Relaxed structures from a DFT study of the Σ51 (117)[1-10] symmetric tilt grain boundary in CsCl-type RhAl

They can include metastable forms and reference structures, such as a clean host or a free molecule. Learned potentials proposed many of the starting structures, and made any amorphous part.

One form of the boundary (60 Al and 60 Rh atoms), relaxed in r2SCAN:
120
Lattice="4.2123 0 0 2.1061 15.0409 0 0 0 25.7553" pbc="T T T"
Rh 3.159 12.123 0.186
Al 3.159 5.578 0.322
Rh 5.265 14.177 0.553
Al 5.265 7.667 0.786
Rh 1.053 1.155 0.995
Al 3.159 9.742 1.259
Rh 3.159 3.204 1.383
Al 5.265 11.809 1.659
Rh 1.053 5.298 1.759
Al 3.159 13.848 2.067
Rh 3.159 7.364 2.229
Al 3.159 0.838 2.458
Rh 5.265 9.424 2.726
Al 1.053 2.912 2.845
Rh 3.159 11.514 3.098
Al 3.159 5.004 3.224
Rh 5.265 13.555 3.541
Al 1.053 7.06 3.729
Rh 1.053 0.516 3.959
Al 3.159 9.115 4.174
Rh 3.159 2.579 4.284
Rh 1.053 4.711 4.597
Al 5.265 11.238 4.596
Rh 3.159 6.775 5.177
Al 3.159 13.262 5.178
Al 3.159 0.194 5.502
Al 1.053 2.218 5.744
Rh 5.265 8.755 5.66
Rh 3.159 10.872 5.924
Al 3.159 4.441 5.994
Rh 5.265 12.991 6.632
Al 1.053 6.524 6.98
Rh 3.159 2.028 7.209
Al 3.159 8.428 7.215
Rh 3.159 14.979 7.153
Rh 1.053 4.093 7.267
Al 5.265 10.622 7.31
Al 3.159 4.167 8.579
Rh 3.159 10.577 8.648
Al 1.053 2.035 8.688
Rh 5.265 8.493 8.727
Al 5.265 14.926 8.721
Al 3.159 13.016 9.023
Rh 3.159 6.509 9.232
Rh 1.053 4.407 9.941
Al 5.265 10.951 9.944
Rh 3.159 2.271 10.165
Al 3.159 8.788 10.302
Rh 1.053 0.204 10.377
Al 1.053 6.789 10.662
Rh 5.265 13.289 10.831
Al 3.159 4.74 11.253
Rh 3.159 11.235 11.377
Al 1.053 2.593 11.603
Rh 5.265 9.13 11.749
Al 3.159 0.526 11.941
Rh 3.159 7.08 12.222
Al 3.159 13.575 12.318
Rh 1.053 5.021 12.72
Al 5.265 11.548 12.779
Rh 3.159 2.918 13.064
Al 3.159 9.463 13.199
Rh 1.053 0.864 13.431
Al 1.053 7.374 13.664
Rh 5.265 13.886 13.873
Al 3.159 5.299 14.137
Rh 3.159 11.837 14.261
Al 1.053 3.232 14.536
Rh 5.265 9.743 14.637
Al 3.159 1.192 14.945
Rh 3.159 7.677 15.107
Al 3.159 14.202 15.335
Rh 1.053 5.617 15.604
Al 5.265 12.129 15.723
Rh 3.159 3.527 15.976
Al 3.159 10.037 16.102
Rh 1.053 1.486 16.419
Al 5.265 7.98 16.607
Rh 5.265 14.525 16.837
Al 3.159 5.925 17.052
Rh 3.159 12.462 17.162
Al 1.053 3.803 17.474
Rh 5.265 10.33 17.475
Al 3.159 1.779 18.056
Rh 3.159 8.266 18.055
Al 3.159 14.847 18.379
Rh 1.053 6.286 18.538
Al 5.265 12.823 18.621
Rh 3.159 4.169 18.801
Al 3.159 10.6 18.871
Rh 1.053 2.05 19.509
Al 5.265 8.517 19.858
Rh 3.159 0.062 20.03
Al 3.159 6.613 20.092
Rh 5.265 10.948 20.144
Rh 3.159 13.013 20.087
Al 1.053 4.419 20.188
Rh 3.159 4.464 21.525
Al 3.159 10.874 21.457
Al 1.053 0.115 21.599
Rh 1.053 6.548 21.605
Al 5.265 13.006 21.566
Al 3.159 2.025 21.9
Rh 3.159 8.532 22.109
Al 1.053 4.09 22.822
Rh 5.265 10.634 22.819
Rh 3.159 12.77 23.043
Al 3.159 6.253 23.179
Rh 5.265 14.837 23.254
Al 5.265 8.252 23.54
Rh 1.053 1.752 23.709
Al 3.159 10.301 24.13
Rh 3.159 3.806 24.255
Al 5.265 12.448 24.481
Rh 1.053 5.911 24.626
Al 3.159 14.515 24.818
Rh 3.159 7.961 25.099
Al 3.159 1.465 25.196
Rh 5.265 10.02 25.597
Al 1.053 3.492 25.657

One form of the boundary (122 Al and 122 Rh atoms), relaxed in r2SCAN:
244
Lattice="8.4246 0 0 -2.1061 15.0409 0 0 0 26.2354" pbc="T T T"
Al -0.023 4.267 0.091
Al 4.189 4.264 0.097
Rh 2.089 12.842 0.289
Rh 6.297 12.841 0.295
Al 2.078 6.324 0.502
Al 6.294 6.322 0.508
Rh -0.019 14.9 0.735
Rh 4.191 14.884 0.717
Al -0.023 8.391 0.952
Al 4.189 8.39 0.96
Rh -0.018 1.887 1.172
Rh 4.19 1.889 1.185
Al 2.087 10.466 1.373
Al 6.3 10.466 1.375
Rh 2.089 3.962 1.542
Rh 6.286 3.952 1.546
Al -0.014 12.558 1.778
Al 4.191 12.553 1.778
Rh -0.019 6.049 1.901
Rh 4.173 6.041 1.959
Al 2.085 14.589 2.264
Al 6.3 14.587 2.251
Rh 2.086 8.076 2.408
Rh 6.296 8.082 2.411
Al 6.292 1.544 2.637
Al 2.095 1.591 2.691
Rh -0.007 10.132 2.821
Rh 4.184 10.133 2.826
Al -0.013 3.631 2.991
Al 4.174 3.667 3.044
Rh 2.089 12.243 3.166
Rh 6.304 12.244 3.163
Al 6.257 5.756 3.4
Al 2.089 5.753 3.495
Rh -0.023 14.31 3.728
Rh 4.196 14.301 3.727
Al 0.005 7.775 3.971
Al 4.173 7.774 3.985
Rh -0.026 1.237 4.173
Rh 4.197 1.235 4.206
Al 2.093 9.706 4.321
Al 6.305 9.786 4.26
Rh 6.275 3.285 4.409
Rh 2.095 3.352 4.439
Rh -0.048 5.417 4.639
Al -0.007 11.975 4.58
Al 4.199 11.97 4.582
Rh 4.154 5.455 4.887
Rh 6.294 7.527 5.473
Al 6.318 14.049 5.531
Al 2.083 14.052 5.557
Rh 2.089 7.399 5.676
Al 2.104 0.935 5.802
Al 6.314 0.914 5.809
Al 0.015 3.071 5.841
Rh -0.01 9.542 5.795
Rh 4.206 9.533 5.801
Al 4.183 3.144 5.901
Rh 2.102 11.597 5.866
Rh 6.312 11.607 5.867
Al 6.276 5.149 5.976
Rh 0.029 5.152 7.185
Al 0.004 11.684 7.191
Al 4.213 11.676 7.193
Rh 0.002 0.959 7.345
Rh 2.117 3.084 7.278
Rh 6.334 3.075 7.304
Al 2.121 9.491 7.299
Al 6.321 9.503 7.299
Rh 4.232 1.011 7.361
Al 4.311 7.437 7.36
Al 0.013 7.572 7.476
Al 2.375 5.525 7.834
Rh 0.032 14.042 7.863
Rh 4.217 14.026 7.876
Al 6.379 5.43 8.486
Al 4.218 3.402 8.634
Rh 2.115 11.916 8.569
Rh 6.332 11.925 8.568
Al 0.034 3.296 8.719
Rh 0.015 9.804 8.819
Rh 4.23 9.794 8.806
Al 6.333 1.24 8.977
Al 2.124 1.274 8.954
Rh 2.142 7.747 9.157
Rh 6.329 7.795 9.204
Al 2.12 14.311 9.309
Al 6.34 14.309 9.305
Rh 4.214 5.767 9.641
Rh 0.048 5.759 9.82
Al 0.016 12.28 9.891
Al 4.225 12.265 9.889
Rh 2.14 3.683 10.111
Rh 6.322 3.625 10.162
Al 2.128 10.122 10.269
Al 6.335 10.148 10.285
Rh 0.019 1.581 10.49
Rh 4.23 1.586 10.464
Al 0.034 8.086 10.675
Al 4.228 8.086 10.668
Rh 0.016 14.602 10.903
Rh 4.233 14.59 10.911
Al 2.144 6.046 11.127
Al 6.345 6.048 11.16
Rh 2.124 12.548 11.379
Rh 6.338 12.548 11.379
Al 4.223 3.986 11.544
Al 0.03 3.978 11.571
Rh 0.026 10.465 11.742
Rh 4.23 10.464 11.737
Al 2.132 1.917 11.932
Al 6.332 1.878 11.975
Rh 2.132 8.402 12.165
Rh 6.342 8.401 12.156
Al 2.124 14.888 12.368
Al 6.339 14.885 12.376
Rh 4.234 6.345 12.602
Rh 0.03 6.354 12.646
Al 0.023 12.847 12.808
Al 4.228 12.837 12.813
Rh 2.132 4.276 13.03
Rh 6.334 4.271 13.031
Al 2.13 10.777 13.214
Al 6.341 10.774 13.209
Rh 0.022 2.2 13.413
Rh 4.229 2.199 13.406
Al 0.025 8.719 13.626
Al 4.24 8.717 13.62
Rh 2.127 0.157 13.835
Rh 6.337 0.141 13.852
Al 6.342 6.65 14.07
Al 2.129 6.651 14.077
Rh 2.129 13.152 14.303
Rh 6.337 13.154 14.29
Al 0.019 4.575 14.493
Al 4.232 4.575 14.491
Rh 0.032 11.089 14.664
Rh 4.229 11.079 14.659
Al 2.127 2.488 14.895
Al 6.333 2.483 14.896
Rh 6.337 8.992 15.018
Rh 2.146 9 15.076
Al 0.018 0.453 15.369
Al 4.234 0.452 15.382
Rh 0.023 6.959 15.529
Rh 4.232 6.965 15.526
Al 0.026 13.497 15.755
Al 4.223 13.45 15.808
Rh 2.134 4.908 15.944
Rh 6.325 4.909 15.939
Al 6.331 11.41 16.109
Al 2.145 11.374 16.162
Rh 0.014 2.797 16.281
Rh 4.23 2.798 16.284
Al 0.061 9.285 16.517
Al 4.229 9.288 16.613
Rh 2.123 0.74 16.844
Rh 6.342 0.73 16.846
Al 2.146 7.267 17.103
Al 6.313 7.266 17.088
Rh 2.122 13.806 17.324
Rh 6.345 13.804 17.29
Al 0.014 5.254 17.377
Al 4.225 5.335 17.439
Rh 0.043 11.756 17.527
Rh 4.223 11.689 17.557
Al 2.119 3.07 17.699
Al 6.325 3.066 17.698
Rh 6.366 9.624 17.756
Rh 2.164 9.586 18.005
Al 0 0.992 18.649
Rh 0.024 7.514 18.59
Al 4.236 0.989 18.674
Rh 4.229 7.642 18.793
Rh 2.113 5.507 18.919
Rh 6.329 5.499 18.913
Al 0.005 14.127 18.926
Al 4.215 14.106 18.92
Rh 0.006 3.434 18.984
Rh 4.216 3.444 18.984
Al 2.136 11.897 19.018
Al 6.303 11.97 18.959
Al 0.043 9.892 19.094
Al 2.106 3.365 20.31
Al 6.314 3.357 20.309
Rh 6.29 9.889 20.303
Al -0.003 5.537 20.417
Al 4.197 5.55 20.416
Rh -0.016 11.966 20.422
Rh 4.201 11.957 20.396
Al 2.008 7.603 20.477
Rh 2.087 14.03 20.479
Rh 6.316 14.082 20.463
Al 6.305 7.469 20.594
Rh 2.102 1.015 20.993
Rh 6.286 0.999 20.981
Al 3.944 9.515 20.952
Al -0.06 9.611 21.604
Rh -0.014 3.115 21.685
Rh 4.203 3.125 21.687
Al 2.101 11.638 21.751
Al 6.284 11.745 21.836
Rh 2.088 5.247 21.924
Rh 6.303 5.237 21.937
Al -0.015 13.801 22.095
Al 4.194 13.767 22.072
Rh -0.011 7.245 22.322
Rh 4.176 7.294 22.275
Al -0.021 0.732 22.422
Al 4.198 0.73 22.427
Rh 2.104 9.274 22.759
Rh 6.271 9.282 22.938
Al 2.093 2.775 23.006
Al 6.302 2.761 23.008
Rh 4.179 11.358 23.228
Rh -0.003 11.416 23.28
Al -0.016 4.893 23.402
Al 4.19 4.919 23.386
Rh 2.088 13.455 23.581
Rh 6.3 13.46 23.608
Al 2.09 6.955 23.786
Al 6.285 6.955 23.793
Rh 6.302 0.439 24.021
Rh 2.085 0.451 24.029
Al 4.175 8.995 24.245
Al -0.027 8.993 24.278
Rh -0.02 2.493 24.497
Rh 4.195 2.493 24.496
Al 2.096 11.055 24.662
Al 6.289 11.063 24.689
Rh 2.089 4.577 24.855
Rh 6.293 4.576 24.86
Al 4.186 13.124 25.05
Al -0.014 13.163 25.092
Rh -0.024 6.639 25.274
Rh 4.187 6.639 25.282
Al -0.02 0.155 25.494
Al 4.194 0.153 25.486
Rh 2.085 8.696 25.719
Rh 6.288 8.687 25.764
Al 2.09 2.204 25.931
Al 6.295 2.194 25.925
Rh -0.015 10.77 26.149
Rh 4.186 10.765 26.148

One form of the boundary (112 Al and 112 Rh atoms), relaxed in r2SCAN:
224
Lattice="8.4246 0 0 -2.1061 15.0409 0 0 0 24.3377" pbc="T T T"
Rh 2.106 10.495 0
Al 2.113 3.991 0.263
Al 6.315 3.983 0.271
Rh -0.004 12.56 0.468
Rh 4.213 12.569 0.462
Al -0.001 6.021 0.659
Al 4.215 6.033 0.673
Rh 2.115 14.574 0.917
Rh 6.307 14.576 0.925
Al 2.101 8.082 1.038
Al 6.323 8.072 1.036
Rh 2.088 1.632 1.278
Rh 6.336 1.627 1.283
Al -0.002 10.217 1.437
Al 4.21 10.238 1.421
Rh 4.21 3.722 1.607
Rh 0.005 3.728 1.751
Al 2.123 12.232 2.061
Al 6.283 12.242 2.073
Rh 2.104 5.726 2.165
Rh 6.323 5.713 2.175
Al -0.006 14.284 2.419
Rh -0.002 7.708 2.504
Rh 4.213 7.786 2.502
Al 4.212 14.168 2.475
Al 4.214 1.291 2.667
Al -0.002 1.355 2.736
Rh 2.105 9.84 2.741
Rh 6.315 9.839 2.725
Al 6.488 3.447 3.382
Al 1.99 3.481 3.357
Rh -0.017 11.98 3.487
Al 4.217 5.531 3.791
Al 0.004 5.381 3.946
Al 2.102 7.465 3.99
Al 6.325 7.467 3.989
Rh 2.086 13.949 4.01
Rh 6.33 14.009 3.988
Rh 6.312 1.013 4.076
Rh 2.108 1.096 4.087
Al -0.002 9.606 4.096
Al 4.212 9.822 4.076
Rh 4.245 3.131 4.248
Al -0.007 1.042 5.437
Rh 2.115 9.542 5.41
Rh 6.309 9.552 5.405
Al 4.218 0.997 5.49
Rh 2.134 5.33 5.529
Rh 6.303 5.342 5.544
Rh 0.001 7.464 5.484
Rh 4.215 7.496 5.467
Al -0.009 13.929 5.531
Al 4.216 13.929 5.542
Al 2.038 11.968 5.819
Al 6.383 11.985 5.783
Rh 0.002 3.363 6.217
Rh 4.213 3.301 6.645
Al -0.001 9.892 6.698
Al 4.213 9.91 6.69
Rh 2.097 1.239 6.856
Rh 6.327 1.246 6.871
Al 2.114 7.64 6.943
Al 6.313 7.644 6.944
Rh 2.1 14.193 7.13
Rh 6.321 14.204 7.108
Al 0.002 5.65 7.22
Al 4.215 5.673 7.246
Rh 4.215 12.242 7.55
Rh -0.005 12.23 7.578
Al 2.045 3.661 7.681
Al 6.38 3.668 7.684
Rh 2.105 10.161 8.092
Rh 6.319 10.162 8.1
Al 0.003 1.608 8.203
Al 4.209 1.548 8.306
Rh -0.001 8.03 8.418
Rh 4.214 8.038 8.421
Al -0.008 14.551 8.628
Al 4.219 14.551 8.629
Rh 2.104 5.983 8.807
Rh 6.322 5.985 8.813
Al 2.112 12.5 9.038
Al 6.311 12.51 9.03
Rh 0 3.953 9.24
Rh 4.215 3.969 9.336
Al 0 10.467 9.489
Al 4.211 10.47 9.483
Rh 2.094 1.879 9.704
Rh 6.332 1.881 9.718
Al 2.106 8.376 9.869
Al 6.319 8.378 9.874
Rh 2.107 14.854 10.132
Rh 6.317 14.862 10.11
Al 0.002 6.296 10.282
Al 4.213 6.295 10.291
Rh -0.003 12.819 10.548
Rh 4.214 12.819 10.544
Al 2.113 4.233 10.706
Al 6.313 4.235 10.715
Rh 2.106 10.74 10.926
Rh 6.317 10.756 10.955
Al 0.001 2.186 11.169
Al 4.214 2.201 11.173
Rh -0.002 8.687 11.339
Rh 4.214 8.682 11.34
Al 2.098 0.127 11.601
Al 6.327 0.134 11.611
Rh 2.104 6.634 11.749
Rh 6.323 6.632 11.755
Al 2.104 13.099 12.01
Al 6.32 13.107 12.015
Rh 0.002 4.538 12.135
Rh 4.212 4.546 12.169
Al 0.004 11.057 12.44
Al 4.205 11.05 12.432
Rh 2.105 2.472 12.631
Rh 6.322 2.481 12.637
Al 2.104 9.008 12.842
Al 6.32 9.02 12.828
Rh 0.012 0.465 13.094
Rh 4.203 0.467 13.085
Al -0.004 6.969 13.204
Al 4.218 6.959 13.207
Rh 4.231 13.409 13.447
Rh -0.018 13.414 13.452
Al 2.108 4.803 13.59
Al 6.32 4.824 13.606
Rh 2.108 11.318 13.776
Rh 6.314 11.313 13.92
Al 0.035 2.799 14.242
Al 4.195 2.809 14.23
Rh -0.004 9.328 14.344
Rh 4.214 9.315 14.334
Al 6.325 0.757 14.588
Al 2.107 0.873 14.644
Rh 2.105 7.255 14.671
Rh 6.32 7.333 14.673
Al 2.104 13.75 14.836
Rh 0.003 5.202 14.894
Rh 4.214 5.201 14.91
Al 6.32 13.685 14.905
Al 4.329 11.559 15.526
Al -0.17 11.594 15.551
Rh 6.336 3.061 15.656
Al 2.102 9.51 15.96
Al 6.315 9.66 16.115
Rh -0.012 1.032 16.156
Rh 4.233 1.092 16.178
Al 2.107 5.219 16.245
Al -0.006 7.573 16.158
Al 4.216 7.576 16.158
Rh 0.007 14.028 16.245
Al 6.32 5.435 16.265
Rh 4.211 13.945 16.255
Rh 2.074 11.91 16.416
Rh 0.009 5.489 17.574
Rh 4.203 5.499 17.579
Rh 2.103 7.545 17.635
Al 6.326 13.999 17.606
Al 2.103 1.112 17.711
Al 6.327 1.112 17.7
Rh 6.318 7.577 17.652
Rh 0.015 9.699 17.713
Rh 4.185 9.71 17.698
Al 2.101 14.044 17.659
Al -0.064 3.056 17.952
Al 4.28 3.073 17.988
Rh 6.316 11.677 18.386
Rh 2.105 11.74 18.814
Al 2.106 5.131 18.859
Al 6.32 5.149 18.867
Rh -0.009 13.795 19.04
Rh 4.222 13.802 19.025
Al 0.005 7.397 19.113
Al 4.204 7.401 19.112
Rh -0.002 0.837 19.277
Rh 4.218 0.848 19.299
Al 2.103 9.367 19.414
Al 6.316 9.391 19.389
Rh 2.104 2.799 19.719
Rh 6.323 2.811 19.747
Al -0.061 11.372 19.852
Al 4.273 11.38 19.85
Rh -0.001 4.879 20.269
Rh 4.214 4.879 20.261
Al 6.316 13.433 20.372
Al 2.109 13.493 20.475
Rh 2.105 7.003 20.589
Rh 6.319 7.011 20.587
Al 2.1 0.49 20.798
Al 6.326 0.49 20.796
Rh -0.004 9.056 20.982
Rh 4.214 9.058 20.976
Al 0.007 2.53 21.199
Al 4.207 2.541 21.207
Rh 6.319 11.088 21.409
Rh 2.104 11.072 21.505
Al 2.107 4.571 21.652
Al 6.318 4.574 21.658
Rh -0.013 13.16 21.887
Rh 4.225 13.162 21.873
Al -0.001 6.663 22.043
Al 4.213 6.665 22.038
Rh 0.002 0.179 22.279
Rh 4.211 0.187 22.301
Al 2.106 8.746 22.46
Al 6.317 8.745 22.45
Rh 2.104 2.222 22.712
Rh 6.322 2.222 22.717
Al 0.005 10.805 22.884
Al 4.205 10.808 22.875
Rh 0.001 4.285 23.124
Rh 4.213 4.301 23.095
Al 2.105 12.84 23.342
Al 6.317 12.855 23.338
Rh 2.104 6.359 23.509
Rh 6.32 6.354 23.508
Al -0.009 14.907 23.78
Al 4.22 14.914 23.77
Rh -0.004 8.409 23.924
Rh 4.215 8.407 23.918
Al -0.002 1.934 24.184
Al 4.215 1.942 24.179
Rh 6.316 10.503 24.304

One form of the boundary (58 Al and 58 Rh atoms), relaxed in r2SCAN:
116
Lattice="4.2123 0 0 2.1061 15.0409 0 0 0 25.0526" pbc="T T T"
Rh 2.106 12.787 0.156
Al 4.212 4.255 0.271
Al 2.106 6.298 0.604
Rh 4.212 14.867 0.712
Al 4.212 8.313 0.928
Al 2.106 10.41 1.238
Rh 4.212 1.909 1.289
Al 4.212 12.505 1.603
Rh 2.106 3.978 1.752
Rh 4.212 5.979 2.116
Al 2.106 14.607 2.205
Rh 2.106 7.986 2.438
Rh 4.212 10.075 2.667
Al 2.106 1.664 2.777
Rh 2.106 12.227 2.956
Al 4.212 3.698 3.418
Rh 4.212 14.284 3.615
Al 2.106 5.655 3.759
Al 4.212 7.629 3.989
Rh 4.212 1.265 4.146
Al 2.106 9.755 4.096
Al 4.212 11.943 4.325
Rh 2.106 3.369 4.823
Al 2.106 14.056 5.352
Rh 4.212 5.381 5.486
Rh 2.106 7.508 5.513
Rh 4.212 9.579 5.543
Al 2.106 0.942 5.595
Rh 2.106 11.632 5.588
Al 4.212 11.71 6.885
Rh 4.212 0.999 7
Al 4.212 7.499 7.041
Al 2.106 9.625 7.005
Al 2.106 5.385 7.097
Al 4.212 3.451 7.492
Rh 4.212 14.044 7.453
Rh 2.106 11.967 8.226
Al 2.106 1.42 8.352
Rh 4.212 9.83 8.455
Rh 2.106 7.749 8.592
Rh 4.212 5.71 8.828
Al 2.106 14.361 8.874
Rh 2.106 3.757 9.26
Al 4.212 12.299 9.522
Rh 4.212 1.695 9.807
Al 2.106 10.155 9.87
Al 4.212 8.019 10.111
Al 2.106 6.032 10.404
Rh 4.212 14.655 10.371
Al 4.212 4.038 10.771
Rh 2.106 12.577 10.962
Al 2.106 2.005 11.239
Rh 4.212 10.467 11.315
Rh 2.106 8.398 11.602
Al 2.106 14.943 11.801
Rh 4.212 6.374 11.968
Rh 2.106 4.344 12.303
Al 4.212 12.84 12.373
Rh 4.212 2.254 12.682
Al 2.106 10.786 12.797
Al 4.212 8.743 13.131
Rh 2.106 0.174 13.239
Al 2.106 6.728 13.454
Al 4.212 4.631 13.764
Rh 2.106 13.132 13.815
Al 2.106 2.536 14.129
Rh 4.212 11.063 14.278
Rh 2.106 9.062 14.642
Al 4.212 0.434 14.731
Rh 4.212 7.055 14.964
Rh 2.106 4.966 15.194
Al 4.212 13.377 15.303
Rh 4.212 2.814 15.482
Al 2.106 11.343 15.944
Rh 2.106 0.757 16.141
Al 4.212 9.386 16.285
Al 2.106 7.412 16.515
Al 4.212 5.285 16.622
Rh 2.106 13.776 16.672
Al 2.106 3.098 16.852
Rh 4.212 11.672 17.35
Al 4.212 0.985 17.879
Rh 4.212 7.533 18.039
Rh 2.106 9.66 18.013
Rh 4.212 3.409 18.114
Rh 2.106 5.462 18.069
Al 4.212 14.099 18.121
Al 2.106 3.331 19.411
Al 4.212 5.416 19.531
Rh 2.106 14.042 19.527
Al 2.106 7.542 19.568
Al 4.212 9.656 19.623
Rh 2.106 0.997 19.979
Al 2.106 11.59 20.018
Rh 4.212 3.074 20.752
Al 4.212 13.621 20.878
Rh 2.106 5.211 20.981
Rh 4.212 7.292 21.118
Al 4.212 0.68 21.401
Rh 2.106 9.331 21.354
Rh 4.212 11.283 21.786
Al 2.106 2.741 22.048
Rh 2.106 13.346 22.333
Al 4.212 4.886 22.396
Al 2.106 7.022 22.638
Rh 2.106 0.386 22.897
Al 4.212 9.009 22.93
Al 2.106 11.003 23.297
Rh 4.212 2.463 23.489
Rh 2.106 4.574 23.842
Al 4.212 13.036 23.765
Rh 4.212 6.642 24.129
Al 4.212 0.098 24.327
Rh 2.106 8.667 24.495
Rh 4.212 10.697 24.829
Al 2.106 2.201 24.899

One form of the boundary (62 Al and 62 Rh atoms), relaxed in r2SCAN:
124
Lattice="4.2123 0 0 2.1061 15.0409 0 0 0 26.7457" pbc="T T T"
Al 1.053 4.917 0.161
Rh 5.265 11.527 0.157
Al 3.159 7.045 0.568
Rh 3.159 13.556 0.623
Rh 3.159 0.496 0.987
Al 5.265 9.158 1.156
Rh 1.053 2.5 1.301
Rh 3.159 4.582 1.572
Al 3.159 11.265 1.687
Rh 1.053 6.752 1.899
Al 5.265 13.282 2.314
Al 1.053 0.175 2.637
Rh 3.159 8.824 2.566
Al 3.159 2.138 2.874
Al 1.053 4.256 2.995
Rh 5.265 10.858 3.058
Al 3.159 6.454 3.243
Rh 3.159 12.955 3.754
Al 5.265 8.577 4.287
Rh 1.053 2.015 4.405
Rh 3.159 4.079 4.441
Rh 5.265 14.945 4.385
Rh 1.053 6.128 4.496
Al 3.159 10.534 4.51
Al 3.159 6.215 5.786
Al 1.053 4.119 5.907
Rh 5.265 10.586 5.922
Al 3.159 2.005 5.951
Al 3.159 14.95 6.004
Rh 3.159 8.575 6.326
Al 5.265 13.036 6.386
Rh 1.053 6.472 7.111
Al 3.159 10.995 7.27
Rh 3.159 4.325 7.352
Rh 1.053 2.255 7.524
Rh 3.159 0.223 7.746
Al 5.265 8.882 7.76
Rh 3.159 13.324 8.181
Al 3.159 6.818 8.393
Rh 5.265 11.285 8.744
Al 1.053 4.645 8.764
Al 3.159 2.518 9.043
Rh 3.159 9.209 9.247
Al 1.053 0.542 9.351
Al 5.265 13.627 9.719
Rh 1.053 7.106 9.798
Rh 3.159 4.958 10.188
Al 3.159 11.619 10.178
Rh 1.053 2.888 10.554
Al 5.265 9.521 10.656
Rh 3.159 0.875 10.929
Al 3.159 7.391 11.164
Rh 3.159 13.924 11.287
Al 1.053 5.274 11.631
Rh 5.265 11.898 11.687
Al 3.159 3.194 12.065
Rh 3.159 9.829 12.098
Al 1.053 1.188 12.47
Rh 5.265 7.694 12.546
Al 5.265 14.244 12.825
Rh 3.159 5.581 13.051
Al 3.159 12.235 13.175
Rh 1.053 3.514 13.53
Al 5.265 10.124 13.534
Al 3.159 7.996 13.94
Rh 3.159 1.485 13.996
Rh 3.159 14.545 14.36
Al 1.053 5.883 14.529
Rh 5.265 12.541 14.674
Rh 3.159 10.459 14.945
Al 3.159 3.775 15.06
Rh 5.265 8.289 15.272
Al 1.053 1.759 15.686
Rh 3.159 6.217 15.939
Al 5.265 14.866 16.01
Al 3.159 12.903 16.247
Rh 1.053 4.183 16.43
Al 5.265 10.785 16.368
Al 3.159 8.587 16.616
Rh 3.159 2.086 17.127
Al 1.053 6.464 17.659
Rh 1.053 0.096 17.758
Rh 3.159 10.962 17.814
Rh 5.265 13.026 17.778
Al 3.159 4.507 17.883
Rh 5.265 8.913 17.869
Al 3.159 8.826 19.159
Rh 1.053 4.455 19.295
Al 5.265 10.922 19.28
Al 3.159 13.036 19.324
Al 3.159 0.091 19.377
Rh 3.159 6.466 19.699
Al 1.053 2.005 19.759
Rh 5.265 8.569 20.484
Al 3.159 4.046 20.643
Rh 3.159 10.716 20.724
Rh 5.265 12.786 20.897
Al 1.053 6.159 21.133
Rh 3.159 14.818 21.119
Rh 3.159 1.717 21.553
Al 3.159 8.223 21.766
Rh 1.053 3.756 22.117
Al 5.265 10.396 22.137
Al 3.159 12.523 22.416
Rh 3.159 5.832 22.619
Al 5.265 14.499 22.724
Al 1.053 1.414 23.092
Rh 5.265 7.935 23.171
Al 3.159 3.422 23.55
Rh 3.159 10.083 23.561
Rh 5.265 12.153 23.927
Al 1.053 5.52 24.029
Rh 3.159 14.166 24.301
Al 3.159 7.65 24.536
Rh 3.159 1.117 24.66
Al 5.265 9.767 25.003
Rh 1.053 3.143 25.06
Al 3.159 11.847 25.437
Rh 3.159 5.212 25.471
Al 5.265 13.853 25.843
Rh 1.053 7.347 25.919
Al 1.053 0.796 26.198
Rh 3.159 9.46 26.423
Al 3.159 2.806 26.548
